Relaxed point defects in Zn2SnO4 (P4322)

Each is one defect in a periodic cell, named by the atoms that it adds and removes. Nearby atoms may have rearranged, and its site needn't be the most stable one. Unless it was free, the lattice is the bulk crystal's, which may come from another functional.

O in place of one Sn atom (O65Sn15Zn32, charge +1, atomic moments summing to 2.7 μB), loosely relaxed in r2SCAN:
112
Lattice="6.1334 6.1334 -8.6155 6.1334 -6.1334 -8.6155 -6.1334 6.1334 -8.6155" pbc="T T T"
O 6.244 4.63 -23.66
O 7.688 3.194 -21.602
O 4.569 3.239 -21.453
Zn 6.108 4.701 -21.501
O 4.567 6.084 -21.496
O 3.161 4.565 -19.471
O 6.033 4.544 -19.429
Zn 4.761 6.137 -19.395
O 6.03 1.548 -19.268
O 9.331 1.575 -19.295
Sn 4.602 3.061 -19.323
O 3.197 7.719 -19.302
Zn 1.591 10.542 -18.429
Zn 1.524 4.567 -18.295
Zn 7.65 4.594 -18.299
O 10.769 0.128 -17.274
O 4.654 2.966 -17.288
O 4.572 6.196 -17.298
O 7.619 0.123 -17.188
O 3.063 0.667 -17.233
Sn 9.19 1.449 -17.231
Zn 0.055 1.531 -17.24
Zn 6.058 1.521 -17.219
O 1.467 2.962 -17.177
O 1.551 6.194 -17.166
Sn 3.061 7.542 -17.231
O 7.71 2.947 -17.143
O 1.584 9.054 -17.137
Zn 4.603 4.569 -16.17
O 0.092 1.548 -15.197
O 6.158 1.564 -15.158
O 9.056 1.573 -15.168
O 2.926 7.719 -15.161
Zn 7.506 0.014 -15.083
Sn 1.524 3.061 -15.142
Sn 7.565 3.07 -15.081
Zn 1.361 6.136 -15.07
O 0.047 7.718 -15.13
Sn 1.426 9.197 -15.06
O 6.178 -1.55 -15.04
O 9.058 -1.547 -15.014
Zn 1.441 0.051 -14.961
O 0.09 4.542 -15.035
O 2.965 4.566 -14.993
O 6.203 4.578 -15.014
O 2.915 -1.588 -14.937
O 2.843 1.504 -14.904
Zn -1.531 1.553 -14.037
Zn 4.556 1.553 -13.987
Zn -1.57 7.725 -14
Zn 4.57 7.682 -14
O 7.696 -2.908 -13.019
O 7.688 -0.049 -12.998
O 1.555 3.24 -13.011
O 7.71 3.197 -13.019
Zn 0.017 4.701 -12.964
O 1.557 6.084 -12.969
Sn 3.05 -1.452 -12.869
Zn 6.128 -1.372 -12.918
Sn 9.193 -1.42 -12.933
O 1.525 -0.09 -12.901
O 4.552 -0.075 -12.85
O -1.566 3.193 -12.862
Sn 3.063 4.715 -12.914
Zn 6.13 4.763 -12.928
O -1.534 6.044 -12.947
O 4.546 -2.939 -12.829
O 4.56 3.229 -12.823
O 4.569 6.085 -12.848
Zn 1.561 1.592 -11.847
Zn 7.687 1.55 -11.849
Zn 1.518 7.686 -11.812
O -2.927 4.547 -10.909
Zn -1.45 6.183 -10.886
O -2.855 7.638 -10.942
Sn 4.689 -3.061 -10.767
O 3.186 -1.582 -10.82
O 6.053 -1.556 -10.832
Zn 4.751 0.02 -10.764
Sn -1.437 3.065 -10.789
Sn 4.686 3.083 -10.759
O -0.121 4.628 -10.807
O 3.196 4.588 -10.832
O 6.075 4.586 -10.806
Zn 4.744 6.149 -10.763
O 6.093 -4.569 -10.684
O -0.058 1.585 -10.718
O 3.202 1.595 -10.685
O 6.074 1.592 -10.711
Zn 1.52 4.609 -9.69
O 4.542 -3.188 -8.705
O 4.562 0.081 -8.672
O -1.595 2.921 -8.711
O 4.555 2.957 -8.693
O -1.88 6.033 -8.686
O 1.562 0.083 -8.56
Zn -0.005 1.388 -8.619
Zn 6.128 1.387 -8.613
Sn 3.063 1.459 -8.617
O 1.568 2.955 -8.535
O -4.244 6.025 -8.541
Zn 4.604 -1.541 -7.549
Zn 4.598 4.613 -7.541
Zn -1.604 4.411 -7.421
Zn 1.372 0.018 -6.468
O 0.051 1.59 -6.521
O 2.921 1.594 -6.547
Sn 1.436 3.083 -6.467
O 2.935 -1.584 -6.412
Sn 3.074 -1.452 -4.363
O 1.571 -0.073 -4.38
Zn 1.562 1.551 -3.238

Zn in place of one O atom (O63Sn16Zn33, charge +2), loosely relaxed in r2SCAN:
112
Lattice="6.1334 6.1334 -8.6155 6.1334 -6.1334 -8.6155 -6.1334 6.1334 -8.6155" pbc="T T T"
O 6.26 4.659 -23.655
Zn 3.676 7.805 -22.03
O 4.616 6.12 -21.776
O 7.74 3.181 -21.626
Sn 3.107 4.675 -21.584
O 4.617 3.237 -21.488
Zn 6.229 4.692 -21.505
O 3.263 4.614 -19.52
O 6.092 4.603 -19.474
Sn 4.736 3.081 -19.412
O 9.408 1.511 -19.263
O 3.223 1.623 -19.325
O 6.108 1.582 -19.348
Zn 4.767 6.119 -19.311
O 3.216 7.71 -19.348
Zn 1.583 4.564 -18.309
Zn 1.547 10.702 -18.326
O 4.582 2.974 -17.351
O 4.601 0.084 -17.308
Zn 6.189 1.369 -17.275
O 4.54 6.193 -17.263
O 1.642 0.068 -17.194
O 7.78 0.062 -17.188
Sn 3.13 1.495 -17.246
Sn 9.252 1.459 -17.189
O 1.549 2.882 -17.171
O 7.74 2.933 -17.172
O 1.557 6.192 -17.211
Sn 3.048 7.573 -17.245
O 1.571 9.071 -17.148
O 10.85 0.211 -16.782
Zn 4.477 4.573 -16.124
Zn 1.796 -0.104 -15.164
O 2.98 1.55 -15.178
O 6.168 1.574 -15.168
O 2.911 7.676 -15.179
Zn 7.482 0.011 -15.106
O 8.965 1.617 -15.138
Sn 7.495 3.111 -15.118
Zn 1.364 6.053 -15.126
O 0.053 7.704 -15.146
Sn 1.45 9.164 -15.074
O 6.212 -1.549 -15.015
Sn 1.224 2.869 -15.034
O 2.806 4.427 -15.031
O 0.003 4.526 -15.009
O 6.136 4.591 -15.026
Zn -0.576 0.643 -14.914
Zn 4.594 1.545 -13.987
Zn -1.56 7.685 -14.022
Zn 4.559 7.687 -14.037
O 7.734 -2.907 -13.019
O 1.622 -0.089 -13.034
O 7.803 -0.005 -12.992
O 1.536 3.157 -12.977
O 7.751 3.164 -13.019
Sn 3.019 4.627 -12.989
O 4.511 6.029 -12.98
O 1.563 6.052 -13.005
Sn 3.121 -1.477 -12.912
Zn 6.186 -1.369 -12.917
O 4.603 -0.082 -12.861
Zn 6.098 4.745 -12.941
Zn -0.009 4.775 -12.931
O -1.58 6.099 -12.865
O 4.577 -2.962 -12.828
O 4.561 3.194 -12.84
O -1.619 3.26 -12.794
Zn 1.598 7.637 -11.853
Zn 1.543 1.515 -11.841
Zn 7.602 1.56 -11.778
Zn 4.71 6.163 -10.978
O 3.212 4.595 -10.877
Sn 4.722 -3.057 -10.767
O 3.214 -1.603 -10.849
O 6.103 -1.567 -10.838
Zn 4.748 -0.005 -10.759
Sn 4.663 3.083 -10.772
O -2.943 4.582 -10.84
O -0.053 4.592 -10.825
O 6.024 4.613 -10.801
Zn -1.368 6.157 -10.782
O -0.097 1.551 -10.734
O 3.192 1.572 -10.691
O 6.032 1.581 -10.69
Sn -1.424 3.109 -10.734
Zn 1.566 -1.552 -9.695
Zn 1.571 4.576 -9.708
Zn 6.272 -4.765 -8.847
O 4.609 -3.215 -8.702
O 4.546 0.047 -8.673
O -1.585 2.926 -8.696
O 4.541 2.911 -8.71
O 1.542 0.054 -8.568
Zn -0.014 1.373 -8.613
Sn 3.044 1.419 -8.625
Zn 6.115 1.362 -8.607
O 1.569 2.928 -8.549
Zn -1.493 4.59 -7.582
Zn 4.531 -1.555 -7.523
Zn 4.565 4.448 -7.542
O 2.922 1.577 -6.551
Zn 1.347 0.013 -6.468
O 0.052 1.582 -6.527
Sn 1.432 3.066 -6.482
O 2.881 -1.56 -6.368
O -3.117 4.471 -6.38
O 2.935 4.534 -6.403
O 1.513 -0.055 -4.359
Sn 3.036 -1.379 -4.293
Zn 1.595 1.579 -3.272
O -0.07 1.531 -2.186

Zn in place of one O atom (O63Sn16Zn33, charge +4), loosely relaxed in r2SCAN:
112
Lattice="6.1334 6.1334 -8.6155 6.1334 -6.1334 -8.6155 -6.1334 6.1334 -8.6155" pbc="T T T"
O 6.179 4.659 -23.66
Zn 4.676 6.326 -23.564
Zn 3.519 7.861 -21.805
O 4.526 6.132 -21.67
O 7.711 3.206 -21.641
O 4.595 3.236 -21.452
Zn 6.196 4.696 -21.485
O 3.243 4.598 -19.468
O 6.077 4.602 -19.455
Sn 4.729 3.077 -19.373
O 3.228 7.713 -19.356
O 9.404 1.514 -19.299
O 3.215 1.607 -19.322
O 6.115 1.596 -19.309
Zn 4.789 6.14 -19.305
Zn 1.555 4.609 -18.342
Zn 1.554 10.693 -18.338
O 4.594 0.066 -17.278
Sn 3.11 1.428 -17.274
Sn 9.219 1.462 -17.252
O 4.548 2.949 -17.308
O 4.564 6.221 -17.277
O 1.561 0.084 -17.157
O 7.764 0.067 -17.169
Zn 6.164 1.375 -17.234
O 1.535 2.885 -17.155
O 1.565 6.185 -17.177
Sn 3.054 7.579 -17.241
O 1.561 9.071 -17.162
O 7.759 2.937 -17.146
O 10.821 0.145 -16.872
Zn 4.659 4.616 -16.173
O 2.872 1.574 -15.18
O 0.036 7.736 -15.152
O 2.909 7.716 -15.175
Zn 1.62 -0.096 -15.144
Zn 7.479 0 -15.102
O 9.106 1.545 -15.138
O 6.208 1.587 -15.142
Sn 7.579 3.09 -15.093
Sn 1.617 3.208 -15.146
O 0.078 4.483 -15.055
Zn 1.363 6.186 -15.067
Sn 1.439 9.195 -15.095
O 6.23 -1.56 -15.024
O 9.142 -1.576 -14.994
O 3.015 4.64 -15.014
O 6.224 4.572 -14.99
Zn 4.609 1.565 -13.992
Zn -1.567 7.695 -14.008
O 1.546 -0.051 -13.083
O 1.601 3.193 -13.088
O 7.711 -2.939 -13.029
Zn 6.131 -1.371 -12.95
O 7.775 -0.033 -12.986
O 7.915 3.045 -13.018
Zn 6.111 4.79 -12.952
O 1.556 6.069 -13.005
O 4.557 -2.922 -12.86
Sn 9.18 -1.51 -12.897
Sn 3.079 -1.443 -12.929
O 4.563 -0.056 -12.892
O 4.568 3.229 -12.873
Zn 0.01 4.733 -12.936
Sn 3.076 4.732 -12.923
Sn -3.04 4.758 -12.899
O -1.529 6.103 -12.87
O 4.562 6.099 -12.943
O -1.544 3.274 -12.775
Zn 1.526 1.552 -11.884
Zn 1.57 7.674 -11.858
Zn 7.57 1.488 -11.719
O 3.197 -1.602 -10.866
O 6.091 -1.566 -10.861
O 3.239 4.602 -10.851
Zn 4.765 6.157 -10.939
Sn 4.714 -3.058 -10.808
Zn 4.712 -0.026 -10.775
Sn 4.668 3.053 -10.818
O -2.916 4.602 -10.826
O -0.01 4.601 -10.82
O 6.048 4.576 -10.832
Zn -1.319 6.159 -10.783
O 6.005 1.537 -10.694
O -0.074 1.575 -10.736
O 3.17 1.567 -10.731
Sn -1.394 3.132 -10.705
Zn 1.565 -1.553 -9.698
Zn 1.585 4.578 -9.684
Zn 6.222 -4.747 -8.843
O 4.559 2.818 -8.773
O 4.639 -3.265 -8.715
O 4.539 0.004 -8.686
Sn 3.037 1.375 -8.657
O -1.582 2.928 -8.678
O 1.53 0.037 -8.561
Zn 6.107 1.316 -8.617
Zn 0 1.398 -8.608
O 1.605 2.929 -8.548
Zn 4.583 4.261 -7.617
Zn 4.562 -1.592 -7.547
Zn -1.514 4.573 -7.545
O 2.943 1.583 -6.573
Zn 1.401 0.016 -6.464
O 0.077 1.572 -6.529
Sn 1.452 3.06 -6.49
O 2.947 -1.585 -6.358
O -3.178 4.528 -6.395
Zn -1.555 1.593 -5.442
O 1.553 -0.085 -4.36
Zn 1.593 1.552 -3.28
O -0.059 1.543 -2.185

Zn in place of one O atom (O63Sn16Zn33, charge +3, atomic moments summing to 0.6 μB), loosely relaxed in r2SCAN:
112
Lattice="6.1334 6.1334 -8.6155 6.1334 -6.1334 -8.6155 -6.1334 6.1334 -8.6155" pbc="T T T"
O 6.194 4.654 -23.657
Zn 5.125 6.628 -23.572
Zn 3.517 7.831 -21.857
O 4.559 6.137 -21.744
O 7.722 3.203 -21.64
O 4.604 3.239 -21.476
Zn 6.202 4.71 -21.501
O 3.257 4.608 -19.504
O 6.085 4.602 -19.469
Sn 4.735 3.076 -19.398
O 3.229 7.703 -19.351
O 9.404 1.518 -19.294
O 3.224 1.61 -19.328
O 6.117 1.591 -19.332
Zn 4.775 6.122 -19.3
Zn 1.572 4.591 -18.337
Zn 1.553 10.703 -18.329
O 4.604 0.071 -17.294
Zn 6.177 1.376 -17.252
Sn 3.125 1.452 -17.266
O 4.574 2.953 -17.333
O 4.549 6.2 -17.26
O 1.596 0.083 -17.175
O 7.77 0.067 -17.187
Sn 9.238 1.46 -17.236
O 1.566 2.897 -17.171
O 7.758 2.935 -17.159
O 1.561 6.191 -17.198
Sn 3.051 7.575 -17.24
O 1.567 9.072 -17.158
O 10.827 0.161 -16.873
Zn 4.573 4.582 -16.142
O 2.941 1.565 -15.182
O 6.212 1.571 -15.151
O 9.093 1.576 -15.155
O 2.903 7.705 -15.175
Zn 1.643 -0.063 -15.135
Zn 7.504 -0.01 -15.12
Sn 1.441 3.051 -15.094
Sn 7.566 3.086 -15.102
Zn 1.368 6.127 -15.094
O 0.047 7.72 -15.147
Sn 1.434 9.196 -15.09
O 6.212 -1.558 -15.017
O 0.043 4.512 -15.034
O 2.905 4.524 -15.019
O 6.19 4.556 -14.996
Zn 4.614 1.559 -13.995
Zn -1.564 7.689 -14.016
O 1.576 -0.06 -13.052
O 7.719 -2.927 -13.019
O 7.792 -0.017 -12.989
O 7.896 3.045 -13.021
O 1.571 3.176 -13.028
Sn 3.046 4.685 -12.951
O 1.558 6.062 -13.006
O 4.534 6.068 -12.954
O 4.561 -2.935 -12.853
Sn 9.211 -1.484 -12.949
Sn 3.093 -1.449 -12.934
Zn 6.153 -1.362 -12.939
O 4.58 -0.062 -12.878
O 4.567 3.213 -12.851
Sn -3.056 4.747 -12.903
Zn -0.001 4.754 -12.929
Zn 6.097 4.776 -12.949
O -1.552 6.101 -12.866
O -1.567 3.261 -12.78
Zn 1.527 1.539 -11.86
Zn 1.583 7.666 -11.868
Zn 7.573 1.497 -11.714
O 3.207 -1.6 -10.867
O 6.095 -1.563 -10.856
O 3.232 4.602 -10.861
Zn 4.748 6.158 -10.939
Sn 4.721 -3.06 -10.797
Zn 4.718 -0.019 -10.766
Sn 4.665 3.068 -10.783
O -2.923 4.59 -10.83
O -0.022 4.595 -10.818
O 6.045 4.584 -10.829
Zn -1.332 6.157 -10.782
O -0.086 1.556 -10.726
O 3.175 1.574 -10.706
O 6.008 1.553 -10.678
Sn -1.4 3.119 -10.717
Zn 1.569 -1.555 -9.702
Zn 1.584 4.573 -9.692
Zn 6.25 -4.725 -8.828
O 4.633 -3.24 -8.717
O 4.539 0.027 -8.679
O -1.585 2.923 -8.684
O 4.544 2.872 -8.73
O 1.539 0.037 -8.564
Zn 6.105 1.34 -8.601
Zn -0.006 1.371 -8.609
Sn 3.038 1.399 -8.635
O 1.577 2.922 -8.545
Zn 4.536 4.371 -7.57
Zn -1.516 4.582 -7.557
Zn 4.552 -1.575 -7.54
O 2.927 1.572 -6.556
Zn 1.382 -0.003 -6.468
O 0.059 1.556 -6.522
Sn 1.426 3.05 -6.479
O 2.922 -1.574 -6.362
O -3.174 4.53 -6.398
O 2.937 4.536 -6.398
Zn -1.574 1.575 -5.43
O 1.538 -0.09 -4.355
Zn 1.596 1.557 -3.278
O -0.059 1.538 -2.18

Zn in place of one Sn atom (O64Sn15Zn33, charge -2), loosely relaxed in r2SCAN:
112
Lattice="6.1334 6.1334 -8.6155 6.1334 -6.1334 -8.6155 -6.1334 6.1334 -8.6155" pbc="T T T"
O 6.199 4.566 -23.632
O 7.717 3.198 -21.628
Sn 3.073 4.694 -21.535
Zn 6.127 4.748 -21.54
O 4.559 6.081 -21.49
O 4.56 3.218 -21.445
O 3.19 4.576 -19.471
O 6.056 4.555 -19.451
Zn 4.752 6.113 -19.385
O 3.228 1.562 -19.348
O 6.08 1.567 -19.336
O 9.334 1.581 -19.307
Sn 4.653 3.034 -19.328
O 3.205 7.701 -19.302
Zn 1.552 4.53 -18.285
Zn 7.663 4.564 -18.318
O 10.701 0.081 -17.299
Zn 0.104 1.386 -17.273
O 4.617 2.948 -17.303
O 4.57 6.194 -17.28
O 1.536 0.023 -17.168
O 7.697 0.081 -17.168
Zn 3.066 1.372 -17.233
Zn 6.027 1.386 -17.191
Sn 9.199 1.449 -17.234
O 1.516 2.948 -17.163
O 1.561 6.193 -17.185
Zn 0.002 7.507 -17.231
Sn 3.065 7.558 -17.231
O 7.726 2.945 -17.137
O 1.573 9.042 -17.147
Zn 4.58 4.529 -16.181
Zn 1.451 0.025 -15.151
O 9.064 1.581 -15.161
O 2.927 7.702 -15.162
Zn 7.507 0.004 -15.084
O 0.052 1.567 -15.13
O 2.905 1.562 -15.117
O 6.206 1.568 -15.09
Sn 1.48 3.034 -15.138
Sn 7.569 3.07 -15.079
Zn 1.379 6.113 -15.081
O 0.06 7.695 -15.126
Sn 1.435 9.201 -15.079
O 6.197 -1.572 -15.017
O 9.074 -1.576 -14.999
O 0.076 4.554 -15.015
O 2.942 4.576 -14.996
O 6.202 4.578 -15.015
Zn -1.537 1.562 -14.015
Zn 4.523 1.561 -14.045
Zn -1.547 7.699 -13.961
Zn 4.573 7.69 -14.003
O 7.711 -2.923 -13.012
O 1.56 -0.075 -12.972
O 7.706 -0.059 -12.979
O 1.573 3.218 -13.021
O 7.712 3.203 -13.008
O 1.572 6.081 -12.977
Sn 3.063 -1.436 -12.928
Zn 6.132 -1.368 -12.926
O 4.562 -0.058 -12.871
Sn -3.064 4.698 -12.922
Zn 0.005 4.746 -12.926
Sn 3.059 4.695 -12.932
Zn 6.134 4.765 -12.923
O -1.561 6.058 -12.878
O 4.56 6.074 -12.872
O 4.553 -2.929 -12.842
O -1.586 3.197 -12.838
O 4.554 3.211 -12.838
Zn 1.544 1.566 -11.889
Zn 7.692 1.557 -11.846
Zn 1.535 7.696 -11.837
O 3.195 -1.576 -10.856
O -2.949 4.52 -10.863
O 3.191 4.557 -10.852
O 6.06 -4.565 -10.76
Sn 4.696 -3.064 -10.771
O 6.062 -1.556 -10.834
Zn 4.745 0.001 -10.777
Sn -1.436 3.067 -10.772
Sn 4.691 3.071 -10.777
O -0.067 4.565 -10.834
O 6.067 4.562 -10.832
Zn 4.759 6.137 -10.766
O -0.061 1.561 -10.722
O 3.194 1.581 -10.69
O 6.065 1.567 -10.719
Zn -1.448 6.158 -10.701
Zn -4.575 4.614 -9.664
Zn 1.531 4.606 -9.686
O 4.541 -3.19 -8.713
O 4.562 0.062 -8.669
O -1.575 2.908 -8.703
O 4.555 2.932 -8.705
O -1.537 6.156 -8.684
O 1.57 0.062 -8.565
Zn -0.003 1.373 -8.617
Sn 3.066 1.44 -8.616
O 1.577 2.933 -8.529
Zn -1.56 4.613 -7.573
Zn 4.603 -1.57 -7.533
Zn 4.601 4.607 -7.549
Zn 1.386 0.001 -6.457
O 0.067 1.567 -6.514
O 2.938 1.582 -6.545
Sn 1.441 3.072 -6.457
O 2.938 -1.576 -6.379
O -3.186 4.522 -6.372
O 1.571 -0.057 -4.364
Zn 1.609 1.562 -3.188

Zn in place of one Sn atom (O64Sn15Zn33, charge -1, atomic moments summing to 0.9 μB), loosely relaxed in r2SCAN:
112
Lattice="6.1334 6.1334 -8.6155 6.1334 -6.1334 -8.6155 -6.1334 6.1334 -8.6155" pbc="T T T"
O 6.216 4.585 -23.651
O 7.712 3.202 -21.626
O 4.562 3.218 -21.462
Sn 3.071 4.697 -21.539
Zn 6.128 4.75 -21.54
O 4.562 6.079 -21.492
O 3.19 4.569 -19.473
Sn 4.648 3.033 -19.357
O 6.05 4.544 -19.439
Zn 4.753 6.114 -19.385
O 3.221 1.562 -19.349
O 6.071 1.561 -19.326
O 9.334 1.575 -19.3
O 3.207 7.704 -19.301
Zn 1.558 4.531 -18.289
Zn 7.667 4.566 -18.318
O 4.537 0.061 -17.285
O 10.721 0.074 -17.284
Zn 0.069 1.394 -17.254
O 4.573 2.914 -17.304
O 4.566 6.187 -17.281
O 1.596 0.062 -17.181
O 7.68 0.073 -17.183
Zn 3.067 1.446 -17.232
Zn 6.063 1.391 -17.213
Sn 9.2 1.438 -17.234
O 1.557 2.916 -17.162
O 1.565 6.188 -17.184
Zn 0.004 7.503 -17.232
Sn 3.065 7.558 -17.232
O 7.708 2.926 -17.145
O 1.578 9.056 -17.148
Zn 4.574 4.531 -16.177
O 9.064 1.575 -15.167
O 2.926 7.705 -15.164
Zn 1.462 0.031 -15.118
Zn 7.507 0.004 -15.077
O 0.061 1.561 -15.14
O 2.91 1.562 -15.117
O 6.199 1.564 -15.114
Sn 1.483 3.033 -15.111
Sn 7.566 3.064 -15.076
Zn 1.379 6.115 -15.08
O 0.062 7.697 -15.132
Sn 1.435 9.2 -15.076
O 6.189 -1.564 -15.031
O 9.063 -1.571 -15.003
O 0.082 4.545 -15.025
O 2.941 4.569 -14.993
O 6.196 4.569 -15.024
Zn -1.535 1.561 -14.013
Zn 4.532 1.563 -14.035
Zn -1.554 7.695 -13.986
Zn 4.572 7.691 -14.005
O 7.705 -2.918 -13.017
O 1.56 -0.073 -12.962
O 7.704 -0.057 -12.98
O 1.57 3.219 -13.005
O 7.711 3.204 -13.009
O 1.571 6.079 -12.974
Sn 3.062 -1.436 -12.92
Zn 6.132 -1.367 -12.926
O 4.564 -0.059 -12.868
Zn 0.004 4.75 -12.925
Sn 3.062 4.698 -12.927
Zn 6.134 4.765 -12.923
O -1.561 6.06 -12.888
O 4.563 6.076 -12.871
O 4.554 -2.929 -12.841
O -1.58 3.202 -12.84
O 4.56 3.215 -12.833
Zn 1.551 1.563 -11.866
Zn 7.694 1.557 -11.844
Zn 1.533 7.695 -11.838
O -2.943 4.534 -10.865
Sn 4.699 -3.07 -10.773
O 3.199 -1.582 -10.849
O 6.068 -1.564 -10.825
Zn 4.754 0 -10.772
Sn -1.436 3.067 -10.774
Sn 4.7 3.071 -10.771
O -0.084 4.585 -10.815
O 3.202 4.562 -10.848
O 6.076 4.57 -10.819
Zn 4.758 6.138 -10.773
O 6.067 -4.569 -10.737
O -0.063 1.563 -10.717
O 3.203 1.58 -10.686
O 6.072 1.567 -10.715
Zn -1.464 6.163 -10.731
Zn -4.562 4.606 -9.678
Zn 1.54 4.582 -9.699
O 4.557 -3.206 -8.706
O 4.564 0.057 -8.667
O -1.579 2.921 -8.702
O 4.556 2.929 -8.701
O 1.568 0.057 -8.567
Zn -0.005 1.369 -8.616
Sn 3.066 1.434 -8.617
O 1.576 2.929 -8.533
Zn -1.572 4.606 -7.557
Zn 4.599 -1.567 -7.531
Zn 4.592 4.583 -7.536
Zn 1.378 0 -6.462
O 0.06 1.567 -6.518
O 2.928 1.581 -6.549
Sn 1.432 3.071 -6.463
O 2.932 -1.583 -6.387
O -3.192 4.535 -6.37
O 1.569 -0.059 -4.367
Sn 3.07 -1.436 -4.315
Zn 1.6 1.563 -3.2

Sn in place of one O atom (O63Sn17Zn32, charge +2), loosely relaxed in r2SCAN:
112
Lattice="6.1334 6.1334 -8.6155 6.1334 -6.1334 -8.6155 -6.1334 6.1334 -8.6155" pbc="T T T"
O 6.233 4.657 -23.661
Sn 5.292 6.828 -23.501
Zn 3.378 7.738 -21.792
O 7.736 3.211 -21.646
O 4.611 3.215 -21.476
Sn 3.068 4.628 -21.508
Zn 6.22 4.667 -21.479
O 4.519 6.083 -21.418
O 3.241 4.537 -19.461
O 6.109 4.576 -19.456
O 6.125 1.569 -19.352
Sn 4.75 3.059 -19.397
O 3.253 1.576 -19.342
O 9.397 1.561 -19.328
Zn 4.771 6.102 -19.307
O 3.185 7.726 -19.342
Zn 1.571 4.584 -18.322
Zn 6.179 1.357 -17.27
Sn 3.157 1.484 -17.265
Sn 9.222 1.459 -17.283
O 1.631 2.908 -17.273
O 4.635 2.95 -17.341
O 4.538 6.195 -17.266
O 1.62 0.088 -17.172
O 7.769 0.055 -17.203
O 7.756 2.939 -17.179
O 1.548 6.208 -17.217
Sn 3.044 7.574 -17.244
O 1.575 9.084 -17.161
O 10.818 0.138 -17.145
Zn 4.512 4.566 -16.139
O 3.087 1.536 -15.212
O 6.23 1.551 -15.169
O 9.041 1.6 -15.18
O 2.912 7.695 -15.179
Zn 1.847 -0.041 -15.146
Zn 7.523 -0.013 -15.131
Sn 1.309 2.973 -15.083
Sn 7.534 3.096 -15.127
Zn 1.382 6.103 -15.104
O 0.049 7.729 -15.144
Sn 1.446 9.185 -15.1
O 9.074 -1.58 -14.976
O 6.217 -1.547 -15.01
O 2.858 4.475 -15.028
O 0.018 4.622 -15.01
O 6.159 4.561 -15.006
Zn 4.646 1.567 -14.002
Zn -1.559 7.672 -14.017
Zn 4.558 7.689 -14.031
O 1.582 -0.06 -13.062
O 7.707 -2.928 -13.009
O 7.81 0.017 -12.968
O 7.844 3.047 -13.031
Sn 3.038 4.662 -12.977
O 1.576 6.078 -13.007
O 4.569 -2.933 -12.864
Sn 3.11 -1.448 -12.917
Zn 6.149 -1.348 -12.936
O 4.586 -0.053 -12.866
O 1.564 3.214 -12.948
Sn -3.065 4.716 -12.917
Zn 0.012 4.769 -12.937
Zn 6.091 4.758 -12.938
O -1.57 6.078 -12.875
O 4.532 6.052 -12.943
O -1.618 3.186 -12.809
O 4.581 3.204 -12.837
Zn 1.533 1.563 -11.851
Zn 1.59 7.664 -11.881
Zn 7.514 1.523 -11.667
O 3.207 -1.587 -10.859
O 6.089 -1.543 -10.861
O 3.223 4.605 -10.864
Zn 4.732 6.146 -10.902
Sn 4.724 -3.045 -10.811
Zn 4.694 -0.014 -10.751
Sn 4.647 3.087 -10.768
O -2.931 4.57 -10.849
O -0.046 4.582 -10.834
O 6.055 4.572 -10.825
Zn -1.354 6.144 -10.799
O -0.083 1.555 -10.708
O 3.167 1.583 -10.686
Sn -1.413 3.1 -10.744
O 5.969 1.559 -10.636
Zn 1.571 -1.543 -9.691
Zn -4.574 4.579 -9.712
Zn 1.569 4.569 -9.72
Zn 6.32 -4.683 -8.913
O 4.63 -3.229 -8.721
O 4.518 0.04 -8.671
O -1.583 2.92 -8.7
O 4.521 2.906 -8.705
O -1.522 6.189 -8.711
O 1.531 0.05 -8.551
Zn 6.088 1.339 -8.571
Zn -0.019 1.372 -8.607
Sn 3.027 1.414 -8.623
O 1.57 2.938 -8.533
Zn 4.53 4.451 -7.581
Zn -1.487 4.581 -7.588
Zn 4.563 -1.553 -7.521
Zn 1.353 -0.001 -6.46
O 0.055 1.572 -6.519
O 2.915 1.579 -6.546
Sn 1.427 3.062 -6.468
O 2.897 -1.576 -6.373
O -3.121 4.491 -6.387
O 1.536 -0.103 -4.362
Zn 1.623 1.539 -3.281
O -0.061 1.55 -2.242
